Relaxed structures from a DFT study of these cases:
- an O vacancy with added H near the interface of amorphous HfO2 on amorphous InGaZn4O7
- an O vacancy near the interface of amorphous HfO2 on amorphous InGaZn4O7

They can include metastable forms and reference structures, such as a clean host or a free molecule. Learned potentials proposed many of the starting structures, and made any amorphous part.

A periodic cell (Ga11HHf40In11O156Zn44, charge +3), relaxed in r2SCAN:
263
Lattice="11 0 0 0 11 0 0 0 26.5684" pbc="T T T"
O 4.399 8.581 0.074
O 2.957 6.418 0.584
O 10.943 7.133 0.579
In 1.49 2.532 0.882
O 9.697 9.516 0.906
O 6.728 8.992 0.969
Zn 0.123 10.808 1.092
Zn 7.32 7.144 1.155
O 6.166 5.574 1.326
O 1.888 9.984 1.251
O 1.202 4.492 1.439
Zn 2.861 8.351 1.375
Zn 5.878 1.803 1.48
In 7.96 10.514 1.636
O 5.152 10.986 1.56
O 10.849 1.576 2.038
Zn 4.391 5.987 1.951
Zn 3.294 0.037 2.144
Zn 10.148 7.905 2.213
O 7.771 1.441 2.351
O 2.614 1.837 2.494
O 5.378 3.263 2.613
Zn 5.503 9.137 2.572
O 8.89 4.118 2.672
Zn 6.918 4.372 2.7
Ga 9.283 2.355 2.793
O 8.401 7.25 2.815
O 4.181 7.79 2.824
Zn 1.424 5.15 3.202
O 3.407 5.405 3.584
O 7.022 9.94 3.625
Zn 0.962 1.817 3.745
O 0.083 6.484 3.666
In 3.711 3.206 3.763
O 10.253 9.151 3.924
O 3.959 10.532 4
In 9.039 5.681 4.134
Zn 5.75 0.232 4.389
O 1.689 3.511 4.433
O 9.938 1.847 4.527
Zn 8.19 8.656 4.478
O 7.092 4.84 4.633
Ga 3.594 7.03 4.56
O 2.167 8.324 4.564
Zn 10.12 10.913 4.727
Ga 0.386 7.923 4.785
O 1.257 0.269 5.109
O 4.992 2.032 5.056
Ga 2.717 9.994 5.18
Zn 6.353 3.321 5.461
O 8.27 7.158 5.699
O 5.039 7.348 5.655
Zn 1.029 4.638 5.927
O 10.042 4.91 5.875
Zn 9.541 3.023 6.117
Zn 6.515 6.109 6.066
O 8.894 10.35 6.124
O 2.355 6.038 6.272
O 5.978 10.809 6.394
O 0.092 7.896 6.596
Ga 1.169 1.291 6.676
O 7.745 2.36 6.748
Zn 5.365 8.94 6.685
Zn 4.651 1.269 6.795
Ga 7.668 0.443 6.937
O 0.435 2.929 6.948
O 5.372 4.464 6.893
O 3.258 9.43 6.896
In 9.488 6.503 7.327
O 2.839 1.073 7.444
Zn 3.701 5.224 7.42
Zn 10.174 9.504 7.377
Zn 1.977 7.601 7.555
O 0.151 0.188 7.762
O 7.691 5.4 7.973
O 6.368 8.27 8.281
In 6.61 3.55 8.401
Ga 2.636 10.388 8.478
O 5.216 1.954 8.557
Zn 0.638 3.816 8.734
O 10.752 5.546 8.749
O 7.693 0.188 8.753
O 3.533 6.827 8.796
O 9.428 8.324 8.786
O 2.614 4.055 8.88
O 1.5 8.979 8.943
Zn 3.314 2.271 9.236
Zn 4.644 8.318 9.337
Ga 0.225 0.855 9.484
In 6.739 6.375 9.515
Zn 5.773 0.43 9.591
O 4.193 10.191 9.597
O 10.649 2.527 9.835
In 7.729 9.258 9.779
O 2.029 0.702 9.879
O 5.377 4.808 10.053
O 7.372 2.985 10.422
In 3.317 5.453 10.374
In 10.944 8.872 10.366
Zn 8.295 1.241 10.464
Ga 10.278 5.861 10.465
O 10.079 10.838 10.462
O 8.418 6.083 10.849
O 6.088 7.915 10.761
O 6.915 10.89 11.107
O 4.026 1.991 11.155
O 0.482 7.044 11.232
Zn 5.566 3.258 11.348
Zn 8.378 4.225 11.547
O 8.924 8.788 11.524
In 3.292 10.905 11.526
O 10.37 4.484 11.719
Zn 10.694 2.562 11.795
O 2.255 4.586 11.987
O 1.576 9.736 12.047
O 3.714 6.784 12.075
Zn 2.58 2.686 12.264
Zn 2.101 7.903 12.282
Zn 9.346 10.519 12.312
Ga 5.204 7.815 12.381
O 9.095 1.49 12.494
Zn 8.324 7.273 12.534
O 4.671 9.565 12.529
O 0.989 1.727 12.95
Zn 6.331 10.668 12.925
Zn 0.627 5.475 12.954
O 5.095 3.91 13.17
O 6.489 6.952 13.417
O 8.07 4.136 13.471
Zn 3.437 5.111 13.534
O 3.717 0.642 13.644
O 6.513 1.527 13.716
Zn 0.968 10.759 13.773
Ga 8.168 2.307 13.881
O 9.524 6.593 13.927
O 1.489 7.055 13.898
Zn 6.38 5.026 13.973
O 10.123 9.827 13.961
O 7.095 9.45 14.246
O 2.901 3.084 14.257
Zn 10.827 7.987 14.396
Zn 3.844 9.889 14.42
Hf 4.724 2.139 14.5
O 0.105 4.369 14.533
Hf 1.071 2.657 14.921
O 4.382 8.114 14.913
O 1.999 9.58 15.082
Hf 9.294 5.05 15.184
O 9.13 2.793 15.419
O 3.214 5.612 15.391
Hf 6.415 7.791 15.421
Hf 8.693 9.969 15.435
O 0.652 0.834 15.588
O 7.222 5.662 15.638
Hf 2.494 7.475 15.77
O 5.115 3.771 16.049
O 8.335 8.146 16.188
O 7.845 0.567 16.303
O 5.01 1.221 16.261
O 0.542 7.679 16.273
H 5.415 3.064 16.648
O 1.868 3.193 16.701
O 10.196 9.786 16.701
O 5.967 9.393 16.839
Hf 1.215 10.276 16.939
O 9.615 5.807 17.013
O 5.435 6.854 17.042
Hf 3.31 4.543 17.112
Hf 8.932 2.072 17.359
O 2.894 8.838 17.365
Hf 6.107 0.34 17.596
Hf 6.598 5.211 17.594
Hf 10.033 7.848 17.581
O 7.612 3.497 17.788
O 10.382 3.429 17.941
O 2.575 6.185 17.939
O 2.098 0.689 17.978
Hf 4.689 8.399 18.112
O 10.399 0.918 18.279
Hf 1.061 2.271 18.486
O 4.915 4.506 18.491
O 0.376 9.293 18.735
O 7.794 0.855 18.821
O 7.789 6.169 18.861
O 8.711 8.851 18.93
O 4.992 10.22 18.91
O 2.491 3.778 19.057
Hf 9.619 5.032 19.091
O 0.035 6.67 19.102
O 5.361 1.747 19.279
Hf 9.487 10.679 19.65
O 5.657 7.645 19.786
Hf 1.785 5.677 19.872
Hf 4.3 3.36 20.112
O 8.764 3.623 20.33
O 0.187 4.455 20.336
Hf 7.74 7.766 20.349
O 0.844 1.92 20.466
O 2.74 7.537 20.504
Hf 1.231 8.936 20.461
Hf 4.484 0.139 20.577
Hf 7.303 2.12 20.616
O 2.536 10.432 20.577
O 9.126 1.218 20.952
O 9.051 6.437 21.007
O 5.996 3.68 21.099
O 10.986 10.457 21.08
O 3.489 1.793 21.244
O 3.416 4.994 21.154
O 8.451 9.6 21.319
O 6.307 0.517 21.407
Hf 10.324 2.863 21.486
Hf 4.684 7.469 21.626
O 4.744 9.549 21.849
Hf 1.698 0.787 21.95
O 0.026 8.122 22.068
O 6.733 8.062 22.179
O 1.232 5.957 22.294
O 5.69 5.976 22.544
O 7.559 2.519 22.711
Hf 10.021 6.187 22.723
O 1.498 3.138 22.815
Hf 6.607 10.068 22.775
Hf 9.953 9.963 22.857
O 10.874 1.149 22.954
O 10.151 4.146 23.016
Hf 2.699 4.63 23.041
O 1.727 9.776 23.043
Hf 6.403 4.182 23.097
O 3.572 7.408 23.32
Hf 1.558 7.733 23.476
O 4.472 3.551 23.61
O 8.135 5.505 23.562
O 8.295 10.854 23.644
O 8.973 8.103 23.687
O 2.376 1.037 23.89
Hf 7.081 7.157 24.14
O 5.707 0.626 24.223
O 6.087 8.952 24.527
Hf 0.496 2.4 24.562
O 10.992 6.781 24.581
Hf 7.68 1.516 24.682
O 2.408 5.72 24.742
Zn 9.107 4.12 24.832
O 10.79 9.709 24.757
Hf 4.052 1.946 24.899
O 9.513 2.114 25.04
O 7.146 3.565 25.035
Hf 1.879 10.424 25.116
O 5.603 6.065 25.178
O 2.14 8.398 25.313
Hf 3.906 7.122 25.425
O 2.357 2.989 25.58
O 10.954 4.149 25.616
Hf 9.864 8.159 25.709
O 3.684 0.081 25.825
O 8.143 7.167 25.936
O 0.797 0.917 26.077
Hf 5.544 10.2 26.125
Zn 5.922 4.409 26.336
O 7.261 0.411 26.351
O 5.077 2.633 26.432
Hf 1.066 5.66 26.359

A periodic cell (Ga11HHf40In11O156Zn44, charge +3), relaxed in r2SCAN:
263
Lattice="11 0 0 0 11 0 0 0 26.5684" pbc="T T T"
O 4.408 8.562 0.071
O 2.962 6.401 0.583
O 10.947 7.124 0.581
In 1.487 2.521 0.892
O 9.7 9.505 0.916
O 6.727 8.983 0.981
Zn 0.124 10.798 1.101
Zn 7.32 7.135 1.161
O 1.899 9.979 1.222
O 6.167 5.567 1.322
O 1.182 4.482 1.434
Zn 2.867 8.34 1.372
Zn 5.871 1.796 1.49
In 7.961 10.505 1.646
O 5.151 10.977 1.559
O 10.844 1.565 2.045
Zn 4.393 5.98 1.96
Zn 3.294 0.028 2.15
Zn 10.149 7.891 2.22
O 7.767 1.437 2.346
O 2.61 1.826 2.503
O 5.361 3.267 2.602
Zn 5.5 9.127 2.586
O 8.884 4.113 2.678
Zn 6.911 4.364 2.705
Ga 9.277 2.35 2.8
O 8.399 7.245 2.818
O 4.173 7.784 2.829
Zn 1.416 5.148 3.194
O 3.399 5.4 3.583
O 7.017 9.938 3.632
O 0.079 6.487 3.668
Zn 0.954 1.813 3.754
In 3.705 3.204 3.77
O 10.242 9.153 3.934
O 3.955 10.528 4.005
In 9.031 5.678 4.141
Zn 5.746 0.228 4.403
O 1.679 3.512 4.429
O 9.929 1.846 4.533
Zn 8.185 8.655 4.484
O 7.083 4.84 4.633
Ga 3.574 7.021 4.577
O 2.157 8.331 4.564
Zn 10.108 10.913 4.746
Ga 0.378 7.926 4.794
O 1.25 0.27 5.117
O 4.99 2.032 5.058
Ga 2.71 9.996 5.189
Zn 6.351 3.322 5.474
O 8.263 7.158 5.7
O 5.03 7.355 5.655
Zn 1.026 4.643 5.923
O 10.038 4.915 5.88
Zn 9.536 3.026 6.126
Zn 6.505 6.113 6.068
O 8.881 10.355 6.144
O 2.357 6.051 6.254
O 5.97 10.813 6.404
O 0.086 7.9 6.605
Ga 1.164 1.295 6.684
Zn 5.353 8.943 6.695
Zn 4.648 1.276 6.803
O 7.74 2.366 6.759
O 0.433 2.937 6.947
O 5.361 4.471 6.886
O 3.243 9.432 6.907
Ga 7.657 0.45 6.96
In 9.478 6.511 7.335
O 2.834 1.077 7.446
Zn 3.695 5.236 7.422
Zn 10.166 9.509 7.393
Zn 1.974 7.618 7.558
O 0.135 0.2 7.766
O 7.676 5.417 7.972
O 6.353 8.283 8.292
In 6.595 3.571 8.41
Ga 2.626 10.397 8.495
O 5.211 1.969 8.558
Zn 0.624 3.828 8.733
O 7.672 0.206 8.78
O 10.725 5.55 8.764
O 3.515 6.84 8.795
O 9.406 8.331 8.796
O 2.599 4.07 8.866
O 1.482 8.989 8.953
Zn 3.296 2.285 9.236
Zn 4.629 8.327 9.349
Ga 0.213 0.862 9.491
In 6.731 6.392 9.52
Zn 5.751 0.459 9.626
O 4.184 10.202 9.61
O 10.647 2.539 9.84
In 7.707 9.28 9.798
O 2.017 0.711 9.879
O 5.361 4.826 10.023
O 7.364 3.026 10.442
In 3.302 5.453 10.37
In 10.922 8.876 10.373
Zn 8.268 1.278 10.484
Ga 10.248 5.866 10.48
O 10.064 10.84 10.458
O 6.087 7.934 10.772
O 8.391 6.091 10.872
O 4.021 2.01 11.128
O 0.467 7.047 11.238
O 6.893 10.93 11.152
Zn 5.555 3.283 11.341
O 8.899 8.798 11.534
In 3.294 10.94 11.544
Zn 8.348 4.25 11.62
O 10.346 4.502 11.746
Zn 10.721 2.591 11.792
O 2.258 4.574 11.995
O 3.701 6.804 12.051
O 1.57 9.779 12.053
Zn 2.119 7.956 12.257
Zn 9.308 10.547 12.294
Zn 2.658 2.679 12.356
Ga 5.194 7.831 12.386
O 9.097 1.529 12.479
Zn 8.265 7.289 12.545
O 4.64 9.568 12.546
Zn 0.664 5.515 12.927
O 0.996 1.759 12.975
Zn 6.248 10.758 12.974
O 5.069 3.938 13.124
O 6.438 6.943 13.446
Zn 3.455 5.148 13.509
O 3.82 0.716 13.635
O 8.056 4.171 13.559
O 6.543 1.585 13.815
Zn 0.956 10.8 13.777
Ga 8.211 2.329 13.903
O 9.495 6.658 13.941
O 1.496 7.125 13.871
O 10.122 9.865 13.932
Zn 6.296 4.979 14.126
O 7.069 9.471 14.241
O 2.892 3.089 14.345
Zn 10.837 8.031 14.353
Zn 3.835 9.973 14.449
O 0.114 4.464 14.526
Hf 4.773 2.251 14.641
Hf 1.014 2.707 14.927
O 4.365 8.187 14.964
O 1.984 9.649 15.109
Hf 9.308 5.117 15.176
O 3.173 5.664 15.342
O 9.269 2.748 15.402
Hf 6.402 7.827 15.415
Hf 8.69 9.968 15.397
O 0.625 0.887 15.624
O 7.256 5.738 15.665
Hf 2.482 7.512 15.76
O 5.16 3.894 15.956
O 0.525 7.653 16.24
O 8.333 8.172 16.187
O 7.848 0.546 16.29
O 4.991 1.187 16.318
O 1.797 3.272 16.704
O 10.208 9.795 16.661
H 6.567 3.034 16.894
O 5.961 9.383 16.878
Hf 3.391 4.497 16.99
O 5.414 6.861 17.041
Hf 1.211 10.354 16.964
O 9.613 5.825 17.065
Hf 9.006 1.97 17.319
O 2.844 8.868 17.398
O 7.338 3.283 17.465
Hf 6.109 0.327 17.621
Hf 6.527 5.267 17.562
Hf 10.049 7.886 17.551
O 2.666 6.167 17.892
O 2.115 0.766 17.993
O 10.275 3.427 17.952
Hf 4.643 8.402 18.123
O 10.443 0.883 18.255
Hf 1.061 2.336 18.486
O 4.923 4.511 18.494
O 0.331 9.337 18.736
O 7.842 0.856 18.813
O 7.747 6.064 18.892
O 8.695 8.826 18.919
O 4.956 10.219 18.916
O 2.544 3.757 19.02
Hf 9.678 5.108 19.129
O 0.121 6.73 19.114
O 5.4 1.727 19.31
Hf 9.502 10.65 19.662
Hf 1.875 5.678 19.779
O 5.667 7.652 19.778
Hf 4.318 3.342 20.091
O 8.771 3.601 20.24
O 0.257 4.433 20.27
Hf 7.741 7.747 20.343
Hf 1.222 8.891 20.433
O 0.856 1.903 20.458
O 2.781 7.529 20.458
Hf 4.485 0.122 20.595
Hf 7.315 2.1 20.644
O 2.538 10.389 20.58
O 9.151 1.207 20.954
O 9.103 6.427 20.964
O 6.009 3.67 21.098
O 3.421 4.983 21.134
O 0.01 10.437 21.083
O 3.49 1.774 21.242
O 8.485 9.576 21.306
O 6.329 0.478 21.401
Hf 10.343 2.859 21.452
Hf 4.694 7.465 21.623
Hf 1.701 0.757 21.944
O 4.747 9.536 21.871
O 0.039 8.119 22.067
O 6.752 8.053 22.173
O 1.228 5.959 22.317
O 5.694 5.97 22.531
O 7.564 2.51 22.708
Hf 10.034 6.199 22.724
O 1.491 3.137 22.814
Hf 6.614 10.056 22.793
O 10.882 1.138 22.944
Hf 9.97 9.96 22.863
O 10.137 4.161 22.953
Hf 2.69 4.634 23.019
Hf 6.397 4.177 23.094
O 1.735 9.77 23.066
O 3.573 7.391 23.313
O 8.139 5.504 23.544
Hf 1.565 7.731 23.486
O 4.471 3.544 23.605
O 8.306 10.849 23.637
O 8.982 8.095 23.686
O 2.369 1.031 23.895
Hf 7.092 7.146 24.145
O 5.722 0.609 24.212
O 6.093 8.935 24.531
Hf 0.515 2.373 24.559
O 10.996 6.777 24.588
Hf 7.685 1.506 24.688
O 2.421 5.701 24.743
Zn 9.124 4.104 24.79
O 10.795 9.699 24.765
Hf 4.054 1.942 24.897
O 9.524 2.105 25.02
O 7.163 3.559 25.025
Hf 1.891 10.411 25.138
O 5.613 6.044 25.167
O 2.149 8.38 25.324
Hf 3.914 7.1 25.425
O 2.371 2.968 25.598
O 10.97 4.142 25.576
Hf 9.868 8.153 25.719
O 3.7 0.071 25.816
O 8.145 7.161 25.938
O 0.799 0.905 26.085
Hf 5.551 10.185 26.133
O 7.277 0.387 26.346
Zn 5.941 4.395 26.336
O 5.107 2.612 26.418
Hf 1.07 5.65 26.352

A periodic cell (Ga11HHf40In11O156Zn44, charge +2, net moment 1 μB), relaxed in r2SCAN:
263
Lattice="11 0 0 0 11 0 0 0 26.5684" pbc="T T T"
O 4.371 8.559 0.177
O 10.96 7.088 0.507
O 2.971 6.411 0.628
O 9.722 9.463 0.819
In 1.486 2.449 0.884
O 6.736 8.944 0.975
Zn 0.175 10.738 1.049
Zn 7.342 7.09 1.118
O 6.175 5.529 1.289
Zn 5.881 1.782 1.5
O 1.26 4.427 1.467
Zn 2.86 8.303 1.498
O 1.865 9.908 1.489
In 8.001 10.467 1.593
O 5.154 10.967 1.557
O 10.854 1.523 2.008
Zn 4.424 5.952 1.99
Zn 10.176 7.881 2.163
Zn 3.304 10.997 2.217
O 7.797 1.416 2.251
O 2.622 1.805 2.512
O 5.36 3.255 2.589
O 8.891 4.095 2.647
Zn 5.539 9.083 2.611
Zn 6.916 4.345 2.69
Ga 9.292 2.331 2.755
O 8.427 7.229 2.766
O 4.227 7.739 2.891
Zn 1.435 5.125 3.227
O 3.417 5.371 3.604
O 0.099 6.489 3.626
O 7.051 9.945 3.601
Zn 0.96 1.792 3.742
In 3.713 3.183 3.781
O 10.244 9.146 3.895
O 3.995 10.502 4.042
In 9.043 5.673 4.106
Zn 5.779 0.216 4.412
O 1.683 3.486 4.446
O 9.934 1.841 4.496
Zn 8.215 8.659 4.456
O 7.091 4.84 4.612
Ga 3.579 6.981 4.629
O 2.172 8.315 4.565
Zn 10.122 10.905 4.718
Ga 0.386 7.927 4.764
O 5.015 2.022 5.049
O 1.25 0.256 5.117
Ga 2.715 9.981 5.196
Zn 6.364 3.326 5.473
O 8.276 7.16 5.66
O 5.038 7.337 5.699
O 10.052 4.919 5.849
Zn 1.042 4.639 5.933
Zn 9.547 3.028 6.098
Zn 6.522 6.104 6.069
O 8.892 10.355 6.118
O 2.377 6.057 6.248
O 5.983 10.811 6.408
O 0.09 7.91 6.583
Ga 1.163 1.3 6.676
O 7.756 2.37 6.741
Zn 5.354 8.946 6.7
Zn 4.657 1.283 6.8
Ga 7.675 0.456 6.941
O 5.351 4.462 6.884
O 3.242 9.425 6.92
O 0.429 2.943 6.957
In 9.476 6.519 7.302
O 2.836 1.081 7.43
Zn 10.175 9.522 7.374
Zn 3.698 5.248 7.458
Zn 1.982 7.636 7.556
O 0.116 0.228 7.77
O 7.659 5.451 7.943
O 6.344 8.304 8.308
In 6.598 3.581 8.399
Ga 2.631 10.418 8.497
O 5.199 1.983 8.56
Zn 0.627 3.846 8.74
O 10.715 5.563 8.737
O 7.681 0.219 8.765
O 3.504 6.856 8.825
O 9.403 8.365 8.794
O 2.592 4.115 8.889
O 1.48 9.013 8.953
Zn 3.29 2.325 9.226
Zn 4.614 8.35 9.359
Ga 0.217 0.899 9.489
In 6.691 6.427 9.497
Zn 5.775 0.473 9.602
O 4.193 10.232 9.614
In 7.7 9.302 9.802
O 2.021 0.746 9.867
O 10.666 2.573 9.888
O 5.351 4.865 10.067
In 10.894 8.924 10.343
Zn 8.287 1.31 10.443
O 7.335 3.035 10.428
In 3.299 5.477 10.427
Ga 10.233 5.899 10.443
O 10.059 10.902 10.479
O 8.376 6.137 10.829
O 6.087 7.99 10.801
O 3.947 2.126 11.133
O 0.454 7.078 11.209
O 6.919 10.973 11.154
Zn 5.514 3.312 11.36
In 3.332 0.015 11.53
Zn 8.342 4.273 11.531
O 8.915 8.851 11.564
O 10.329 4.541 11.732
Zn 10.688 2.622 11.841
O 1.561 9.851 11.983
O 2.228 4.646 12.077
O 3.687 6.906 12.083
Zn 2.103 8.019 12.119
Zn 9.263 10.608 12.303
Ga 5.152 7.987 12.401
O 9.055 1.571 12.499
Zn 2.603 2.711 12.458
Zn 8.204 7.319 12.481
O 4.656 9.735 12.611
Zn 0.609 5.625 12.883
Zn 6.276 10.854 12.982
O 0.876 1.828 13.187
O 4.985 4.018 13.175
O 8.017 4.232 13.464
O 6.394 7.059 13.453
O 3.658 0.928 13.557
Zn 1.006 10.853 13.611
Zn 3.348 5.181 13.655
O 6.45 1.716 13.785
O 9.474 6.664 13.835
O 1.409 7.358 13.803
Ga 8.151 2.4 13.886
Zn 6.312 5.115 13.931
O 10.131 10.009 13.999
Zn 10.677 8.099 14.278
O 7.015 9.556 14.299
O 2.793 3.231 14.432
O 0.17 4.644 14.569
Hf 4.683 2.362 14.665
Zn 3.95 10.374 14.736
O 4.341 8.432 14.969
Hf 0.887 2.871 15.056
Hf 9.258 5.144 15.123
O 1.94 10.1 15.167
O 9.288 2.924 15.314
Hf 8.657 10.028 15.394
O 3.04 5.916 15.475
Hf 2.453 7.856 15.519
Hf 6.407 7.855 15.461
O 7.218 5.708 15.603
O 7.781 0.677 16.142
O 4.88 0.869 16.088
O 5.014 3.881 16.054
O 8.397 8.147 16.052
O 0.153 1.296 16.154
O 0.464 8.094 16.175
H 6.894 2.811 16.772
O 1.817 3.433 16.8
O 9.639 5.841 16.986
O 5.366 6.761 16.986
O 6.012 9.257 16.958
O 9.918 10.049 16.956
Hf 3.344 4.727 17.111
Hf 1.05 10.408 17.064
Hf 9.263 1.784 17.179
O 2.758 8.881 17.332
O 7.523 3.217 17.39
Hf 6.49 5.096 17.46
Hf 10.041 7.819 17.544
Hf 6.035 0.206 17.556
O 2.146 0.763 17.971
O 10.296 3.4 18.009
Hf 4.462 8.162 18.16
O 2.972 6.319 18.319
O 10.536 0.897 18.54
Hf 1.081 2.334 18.485
O 4.923 4.419 18.513
O 7.845 0.667 18.68
O 7.695 5.897 18.81
O 8.627 8.614 18.826
O 0.298 9.231 18.781
O 4.837 10.087 18.849
O 0.117 6.565 19.028
Hf 9.589 5.027 19.129
O 5.393 1.627 19.21
O 2.404 3.864 19.181
Hf 9.451 10.479 19.553
O 5.602 7.541 19.781
Hf 1.818 5.695 20.04
Hf 4.294 3.348 20.109
O 8.672 3.463 20.167
Hf 7.679 7.662 20.328
Hf 4.44 0.063 20.503
Hf 7.27 1.934 20.476
O 0.761 2.088 20.525
Hf 1.215 8.946 20.532
O 2.478 10.475 20.495
O 2.734 7.58 20.617
O 10.94 4.629 20.68
O 9.027 1.001 20.904
O 8.974 6.323 20.953
O 3.462 1.762 21.131
O 5.999 3.493 21.1
O 10.973 10.454 21.089
O 3.595 5.042 21.171
O 8.575 9.38 21.165
O 6.251 0.435 21.401
Hf 10.078 2.693 21.515
Hf 4.694 7.386 21.644
O 4.643 9.498 21.84
Hf 1.66 0.828 21.859
O 0.004 7.991 22.004
O 6.69 8.094 22.169
O 1.394 5.905 22.264
O 5.835 5.913 22.526
Hf 10.221 5.876 22.482
O 7.814 2.516 22.599
Hf 9.843 9.876 22.791
O 10.888 1.196 22.927
O 1.765 9.672 22.902
Hf 6.384 10.07 22.898
O 1.759 3.21 22.958
Hf 6.553 4.097 23.019
O 10.279 3.913 23.132
Hf 2.946 4.68 23.127
O 3.586 7.213 23.323
Hf 1.55 7.68 23.446
O 8.275 5.463 23.494
O 8.208 10.85 23.492
O 4.626 3.497 23.631
O 8.84 8.256 23.748
O 2.436 0.971 23.771
Hf 7.12 7.092 24.081
O 5.68 0.569 24.207
O 10.946 6.707 24.421
Hf 0.539 2.455 24.513
O 5.936 8.83 24.565
O 10.836 9.63 24.636
Hf 7.759 1.459 24.678
O 2.436 5.671 24.826
Hf 4.056 1.903 24.899
Zn 9.142 4.121 24.886
O 7.203 3.514 24.968
Hf 1.873 10.405 24.956
O 9.548 2.044 25.073
O 5.607 6.037 25.169
O 2.199 8.398 25.241
Hf 3.933 7.129 25.468
O 2.393 2.904 25.616
Hf 9.863 8.099 25.618
O 10.966 4.101 25.685
O 3.655 0.028 25.794
O 8.168 7.059 25.896
O 0.831 0.843 26.011
Hf 5.509 10.144 26.187
O 7.3 0.29 26.269
Zn 5.937 4.373 26.277
O 5.16 2.563 26.39
Hf 1.105 5.6 26.419
